Relaxed structures from a DFT study of Al at the Σ3 (111)[1-10] symmetric tilt grain boundary (coherent twin) in fcc Rh

They can include metastable forms and reference structures, such as a clean host or a free molecule. Learned potentials proposed many of the starting structures, and made any amorphous part.

A bicrystal and its third vector (AlRh143), relaxed in r2SCAN:
144
Lattice="8.0623 4.6548 0 -8.0623 4.6548 0 0 0 26.3218" pbc="T T T"
Rh -0.676 1.161 0.001
Rh 2.012 1.162 0.001
Rh -4.708 3.489 0.001
Rh -2.02 3.49 0.001
Rh 0.668 3.488 0.001
Rh 3.356 3.488 0.001
Rh 6.043 3.488 -0.001
Rh -3.363 5.816 -0.001
Rh -0.676 5.816 -0.001
Rh 2.012 5.816 0.001
Rh 4.699 5.816 0.001
Rh 0.667 8.143 0.001
Rh 0.669 0.385 2.198
Rh -3.363 2.712 2.198
Rh -0.677 2.712 2.198
Rh 2.011 2.713 2.199
Rh -4.71 5.039 2.202
Rh -2.02 5.041 2.199
Rh 0.67 5.039 2.202
Rh 3.354 5.04 2.199
Rh 6.043 5.043 2.202
Rh -3.362 7.367 2.199
Rh -0.677 7.367 2.199
Rh 2.012 7.368 2.199
Rh -2.02 1.94 4.391
Rh 0.668 1.937 4.385
Rh -6.054 4.262 4.391
Rh -3.365 4.264 4.382
Rh -0.675 4.264 4.382
Rh 2.015 4.262 4.391
Rh 4.7 4.265 4.382
Rh 7.386 4.265 4.382
Rh -4.708 6.59 4.382
Rh -2.02 6.591 4.388
Rh 0.668 6.59 4.382
Rh 3.355 6.591 4.385
Rh -0.675 1.155 6.583
Rh 2.015 1.165 6.583
Rh -4.702 3.489 6.583
Rh -2.02 3.48 6.57
Rh 0.662 3.489 6.583
Rh 3.348 3.492 6.57
Rh -3.362 5.817 6.581
Rh -0.678 5.816 6.581
Rh 2.008 5.819 6.583
Rh 4.697 5.81 6.583
Rh -2.02 8.141 6.581
Rh 0.674 8.147 6.57
Rh -3.361 2.711 8.78
Rh -0.679 2.711 8.78
Rh 2.012 2.715 8.78
Rh -7.392 5.038 8.78
Rh -4.705 5.041 8.782
Rh -2.02 5.045 8.779
Rh 0.665 5.041 8.782
Rh 3.353 5.038 8.78
Rh 6.042 5.037 8.782
Rh -3.359 7.364 8.779
Rh -0.681 7.364 8.779
Rh 2.011 7.37 8.78
Rh -2.02 1.937 10.965
Rh 0.667 1.936 10.964
Rh 4.708 4.246 10.963
Rh -6.051 4.263 10.965
Rh -3.354 4.28 10.963
Rh -0.686 4.281 10.963
Rh 2.011 4.263 10.965
Rh -4.688 6.591 10.963
Al -2.02 6.591 10.977
Rh 0.648 6.591 10.963
Rh 3.355 6.591 10.964
Rh -0.686 8.901 10.963
Rh -0.679 1.16 13.16
Rh -4.708 3.49 13.16
Rh -2.02 3.487 13.158
Rh 0.668 3.49 13.16
Rh 3.354 3.488 13.158
Rh -6.049 5.813 13.16
Rh -3.364 5.815 13.155
Rh -0.676 5.815 13.155
Rh 2.009 5.813 13.16
Rh 4.701 5.814 13.16
Rh -2.02 8.142 13.155
Rh 0.668 8.143 13.158
Rh -2.02 6.591 15.345
Rh -2.02 1.936 15.361
Rh 0.668 1.936 15.359
Rh 3.354 1.939 15.361
Rh -6.051 4.264 15.361
Rh -3.362 4.262 15.361
Rh -0.678 4.262 15.361
Rh 2.011 4.264 15.361
Rh 4.696 4.263 15.361
Rh 0.669 6.593 15.361
Rh 3.355 6.591 15.359
Rh -0.674 8.918 15.361
Rh 0.667 0.385 17.544
Rh -3.364 2.712 17.544
Rh -0.676 2.712 17.544
Rh 2.011 2.712 17.544
Rh -4.706 5.04 17.547
Rh -2.02 5.041 17.544
Rh 0.666 5.04 17.547
Rh 3.355 5.04 17.544
Rh 6.042 5.038 17.547
Rh -3.363 7.366 17.544
Rh -0.677 7.366 17.544
Rh 2.011 7.367 17.544
Rh -0.676 1.161 19.74
Rh 2.011 1.161 19.74
Rh -4.707 3.488 19.74
Rh -2.02 3.488 19.741
Rh 0.668 3.488 19.74
Rh 3.355 3.488 19.741
Rh 6.043 3.488 19.741
Rh -3.363 5.816 19.741
Rh -0.676 5.816 19.741
Rh 2.012 5.815 19.74
Rh 4.699 5.816 19.74
Rh 0.668 8.143 19.741
Rh -2.02 1.937 21.937
Rh 0.668 1.937 21.935
Rh 3.355 1.937 21.938
Rh -6.052 4.264 21.937
Rh -3.363 4.264 21.938
Rh -0.676 4.264 21.938
Rh 2.012 4.264 21.937
Rh 4.699 4.264 21.938
Rh 7.387 4.264 21.938
Rh -2.02 6.591 21.936
Rh 0.667 6.592 21.938
Rh 3.355 6.591 21.935
Rh 0.667 0.385 24.123
Rh -3.364 2.713 24.123
Rh -0.676 2.713 24.123
Rh 2.012 2.712 24.123
Rh -4.707 5.04 24.123
Rh -2.02 5.041 24.123
Rh 0.667 5.04 24.123
Rh 3.356 5.04 24.123
Rh 6.043 5.039 24.123
Rh -3.363 7.367 24.123
Rh -0.677 7.367 24.123
Rh 2.011 7.367 24.123

A bicrystal and its third vector (Rh144), relaxed in r2SCAN:
144
Lattice="8.0623 4.6548 0 -8.0623 4.6548 0 0 0 26.3236" pbc="T T T"
Rh -0.672 1.164 0
Rh 2.016 1.164 0
Rh -4.703 3.491 0
Rh -2.016 3.491 0
Rh 0.672 3.491 0
Rh 3.359 3.491 0
Rh 6.047 3.491 0
Rh -3.359 5.818 0
Rh -0.672 5.818 0
Rh 2.016 5.818 0
Rh 4.703 5.818 0
Rh 0.672 8.146 0
Rh 0.672 0.388 2.199
Rh -3.359 2.715 2.199
Rh -0.672 2.715 2.199
Rh 2.016 2.715 2.199
Rh 4.703 2.715 2.199
Rh -4.703 5.043 2.199
Rh -2.016 5.043 2.199
Rh 0.672 5.043 2.199
Rh 3.359 5.043 2.199
Rh 6.047 5.043 2.199
Rh -0.672 7.37 2.199
Rh 2.016 7.37 2.199
Rh -2.016 1.939 4.385
Rh 0.672 1.939 4.385
Rh 3.359 1.939 4.385
Rh -6.047 4.267 4.385
Rh -3.359 4.267 4.385
Rh -0.672 4.267 4.385
Rh 2.016 4.267 4.385
Rh 4.703 4.267 4.385
Rh 7.39 4.267 4.385
Rh -2.016 6.594 4.385
Rh 0.672 6.594 4.385
Rh 3.359 6.594 4.385
Rh -0.672 1.164 6.581
Rh 2.016 1.164 6.581
Rh -4.703 3.491 6.581
Rh -2.016 3.491 6.581
Rh 0.672 3.491 6.581
Rh 3.359 3.491 6.581
Rh 6.047 3.491 6.581
Rh -3.359 5.818 6.581
Rh -0.672 5.818 6.581
Rh 2.016 5.818 6.581
Rh 4.703 5.818 6.581
Rh 0.672 8.146 6.581
Rh 0.672 0.388 8.777
Rh -3.359 2.715 8.777
Rh -0.672 2.715 8.777
Rh 2.016 2.715 8.777
Rh 4.703 2.715 8.777
Rh -4.703 5.043 8.777
Rh -2.016 5.043 8.777
Rh 0.672 5.043 8.777
Rh 3.359 5.043 8.777
Rh 6.047 5.043 8.777
Rh -0.672 7.37 8.777
Rh 2.016 7.37 8.777
Rh -2.016 1.939 10.963
Rh 0.672 1.939 10.963
Rh 3.359 1.939 10.963
Rh -6.047 4.267 10.963
Rh -3.359 4.267 10.963
Rh -0.672 4.267 10.963
Rh 2.016 4.267 10.963
Rh 4.703 4.267 10.963
Rh 7.39 4.267 10.963
Rh -2.016 6.594 10.963
Rh 0.672 6.594 10.963
Rh 3.359 6.594 10.963
Rh -0.672 1.164 13.162
Rh 2.016 1.164 13.162
Rh -4.703 3.491 13.162
Rh -2.016 3.491 13.162
Rh 0.672 3.491 13.162
Rh 3.359 3.491 13.162
Rh 6.047 3.491 13.162
Rh -3.359 5.818 13.162
Rh -0.672 5.818 13.162
Rh 2.016 5.818 13.162
Rh 4.703 5.818 13.162
Rh 0.672 8.146 13.162
Rh -2.016 1.939 15.361
Rh 0.672 1.939 15.361
Rh 3.359 1.939 15.361
Rh -6.047 4.267 15.361
Rh -3.359 4.267 15.361
Rh -0.672 4.267 15.361
Rh 2.016 4.267 15.361
Rh 4.703 4.267 15.361
Rh 7.39 4.267 15.361
Rh -2.016 6.594 15.361
Rh 0.672 6.594 15.361
Rh 3.359 6.594 15.361
Rh 0.672 0.388 17.547
Rh -3.359 2.715 17.547
Rh -0.672 2.715 17.547
Rh 2.016 2.715 17.547
Rh 4.703 2.715 17.547
Rh -4.703 5.043 17.547
Rh -2.016 5.043 17.547
Rh 0.672 5.043 17.547
Rh 3.359 5.043 17.547
Rh 6.047 5.043 17.547
Rh -0.672 7.37 17.547
Rh 2.016 7.37 17.547
Rh -0.672 1.164 19.743
Rh 2.016 1.164 19.743
Rh -4.703 3.491 19.743
Rh -2.016 3.491 19.743
Rh 0.672 3.491 19.743
Rh 3.359 3.491 19.743
Rh 6.047 3.491 19.743
Rh -3.359 5.818 19.743
Rh -0.672 5.818 19.743
Rh 2.016 5.818 19.743
Rh 4.703 5.818 19.743
Rh 0.672 8.146 19.743
Rh -2.016 1.939 21.938
Rh 0.672 1.939 21.938
Rh 3.359 1.939 21.938
Rh -6.047 4.267 21.938
Rh -3.359 4.267 21.938
Rh -0.672 4.267 21.938
Rh 2.016 4.267 21.938
Rh 4.703 4.267 21.938
Rh 7.39 4.267 21.938
Rh -2.016 6.594 21.938
Rh 0.672 6.594 21.938
Rh 3.359 6.594 21.938
Rh 0.672 0.388 24.125
Rh -3.359 2.715 24.125
Rh -0.672 2.715 24.125
Rh 2.016 2.715 24.125
Rh 4.703 2.715 24.125
Rh -4.703 5.043 24.125
Rh -2.016 5.043 24.125
Rh 0.672 5.043 24.125
Rh 3.359 5.043 24.125
Rh 6.047 5.043 24.125
Rh -0.672 7.37 24.125
Rh 2.016 7.37 24.125

A bicrystal and its third vector (AlRh59), relaxed in r2SCAN:
60
Lattice="4.0312 2.3274 -0.0001 -5.3749 4.6548 0 -0.0004 -0.0005 26.3254" pbc="T T T"
Rh -0.669 1.165 0.002
Rh 2.017 1.165 -0.002
Rh -2.014 3.493 0.002
Rh 0.674 3.493 0.001
Rh -0.67 5.821 0.002
Rh 0.671 0.388 2.203
Rh -0.67 2.717 2.199
Rh 2.017 2.716 2.203
Rh -2.014 5.045 2.203
Rh 0.674 5.045 2.199
Rh -2.016 1.946 4.388
Rh 0.672 1.94 4.381
Rh 3.356 1.938 4.397
Rh -3.36 4.268 4.381
Rh -0.668 4.265 4.388
Rh -0.668 1.162 6.583
Rh 2.023 1.168 6.578
Rh -2.02 3.483 6.576
Rh 0.662 3.492 6.575
Rh -0.673 5.824 6.583
Rh 0.668 0.387 8.79
Rh -0.674 2.712 8.781
Rh 2.016 2.716 8.788
Rh -2.016 5.044 8.789
Rh 0.667 5.044 8.782
Rh -2.023 1.946 10.968
Rh 0.679 1.925 10.965
Al 3.355 1.939 10.978
Rh -3.37 4.282 10.965
Rh -0.671 4.259 10.968
Rh 2.012 1.163 13.148
Rh -0.676 1.164 13.151
Rh -2.022 3.491 13.164
Rh 0.668 3.487 13.164
Rh -0.674 5.816 13.151
Rh 3.358 1.939 15.342
Rh -2.021 1.938 15.366
Rh 0.672 1.94 15.367
Rh -3.359 4.268 15.367
Rh -0.676 4.264 15.366
Rh 0.67 0.387 17.546
Rh -0.674 2.714 17.548
Rh 2.015 2.712 17.546
Rh -2.019 5.044 17.546
Rh 0.669 5.042 17.548
Rh -0.674 1.163 19.744
Rh 2.014 1.163 19.743
Rh -2.017 3.49 19.742
Rh 0.67 3.49 19.742
Rh -0.674 5.818 19.743
Rh -2.015 1.94 21.939
Rh 0.672 1.939 21.94
Rh 3.358 1.939 21.94
Rh -3.359 4.267 21.94
Rh -0.671 4.268 21.939
Rh 0.673 0.389 24.127
Rh -0.671 2.717 24.125
Rh 2.016 2.715 24.127
Rh -2.015 5.043 24.127
Rh 0.674 5.043 24.125

A bicrystal and its third vector (Rh60), relaxed in r2SCAN:
60
Lattice="4.0312 2.3274 0 -5.3749 4.6548 0 0 0 26.3282" pbc="T T T"
Rh -0.667 1.167 0
Rh 2.021 1.167 0
Rh -2.01 3.494 0
Rh 0.677 3.494 0
Rh -0.667 5.822 0
Rh 0.675 0.39 2.199
Rh -0.668 2.717 2.199
Rh 2.019 2.717 2.199
Rh -2.012 5.045 2.199
Rh 0.675 5.045 2.199
Rh -2.014 1.941 4.386
Rh 0.674 1.941 4.386
Rh 3.361 1.941 4.386
Rh -3.357 4.268 4.386
Rh -0.67 4.268 4.386
Rh -0.672 1.164 6.582
Rh 2.016 1.164 6.582
Rh -2.016 3.491 6.582
Rh 0.672 3.491 6.582
Rh -0.672 5.818 6.582
Rh 0.67 0.387 8.778
Rh -0.674 2.714 8.778
Rh 2.014 2.714 8.778
Rh -2.017 5.042 8.778
Rh 0.67 5.042 8.778
Rh -2.019 1.937 10.965
Rh 0.668 1.937 10.965
Rh 3.356 1.937 10.965
Rh -3.363 4.265 10.965
Rh -0.675 4.265 10.965
Rh -0.677 1.161 13.164
Rh 2.01 1.161 13.164
Rh -2.021 3.488 13.164
Rh 0.667 3.488 13.164
Rh -0.677 5.815 13.164
Rh -2.019 1.937 15.364
Rh 0.668 1.937 15.364
Rh 3.356 1.937 15.364
Rh -3.363 4.265 15.364
Rh -0.675 4.265 15.364
Rh 0.67 0.387 17.55
Rh -0.674 2.714 17.55
Rh 2.014 2.714 17.55
Rh -2.017 5.042 17.55
Rh 0.67 5.042 17.55
Rh -0.672 1.164 19.746
Rh 2.016 1.164 19.746
Rh -2.016 3.491 19.746
Rh 0.672 3.491 19.746
Rh -0.672 5.818 19.746
Rh -2.014 1.941 21.942
Rh 0.674 1.941 21.942
Rh 3.361 1.941 21.942
Rh -3.357 4.268 21.942
Rh -0.67 4.268 21.942
Rh 0.675 0.39 24.129
Rh -0.668 2.717 24.129
Rh 2.019 2.717 24.129
Rh -2.012 5.045 24.129
Rh 0.675 5.045 24.129

A bicrystal and its third vector (AlRh35), relaxed in r2SCAN:
36
Lattice="4.0312 2.3274 0 -4.0312 2.3274 0 0 0.0001 26.3098" pbc="T T T"
Rh -0.674 1.162 0.003
Rh 2.012 1.165 0.003
Rh 0.669 3.49 0.003
Rh -3.357 2.712 2.202
Rh -0.679 2.713 2.202
Rh 2.013 2.721 2.203
Rh -2.018 1.94 4.41
Rh 0.669 1.94 4.375
Rh 3.357 1.94 4.375
Rh -0.675 1.164 6.576
Rh 2.013 1.164 6.576
Rh 0.67 3.492 6.576
Rh -3.357 2.713 8.793
Rh -0.679 2.713 8.792
Rh 2.013 2.721 8.793
Al -2.019 1.939 10.976
Rh 0.669 1.939 10.96
Rh 3.356 1.939 10.96
Rh -0.679 1.165 13.136
Rh -2.02 3.488 13.136
Rh 0.67 3.492 13.136
Rh -2.02 1.939 15.331
Rh 0.668 1.939 15.357
Rh 3.355 1.94 15.357
Rh 0.668 0.389 17.534
Rh -0.676 2.716 17.534
Rh 2.012 2.717 17.534
Rh -0.676 1.166 19.73
Rh 2.012 1.165 19.73
Rh 0.669 3.493 19.73
Rh -2.019 1.941 21.924
Rh 0.669 1.941 21.927
Rh 3.356 1.941 21.927
Rh 0.669 0.389 24.112
Rh -0.674 2.716 24.113
Rh 2.013 2.716 24.112

A bicrystal and its third vector (Rh36), relaxed in r2SCAN:
{"group": "P6_3/mmc", "cell": {"a": 2.687, "c": 26.324}, "sites": [["Rh", "2a", 0, 0, 0], ["Rh", "2b", 0, 0, 0.25], ["Rh", "4f", "1/3", "2/3", 0.1665], ["Rh", "4f", "1/3", "2/3", 0.5834]]}
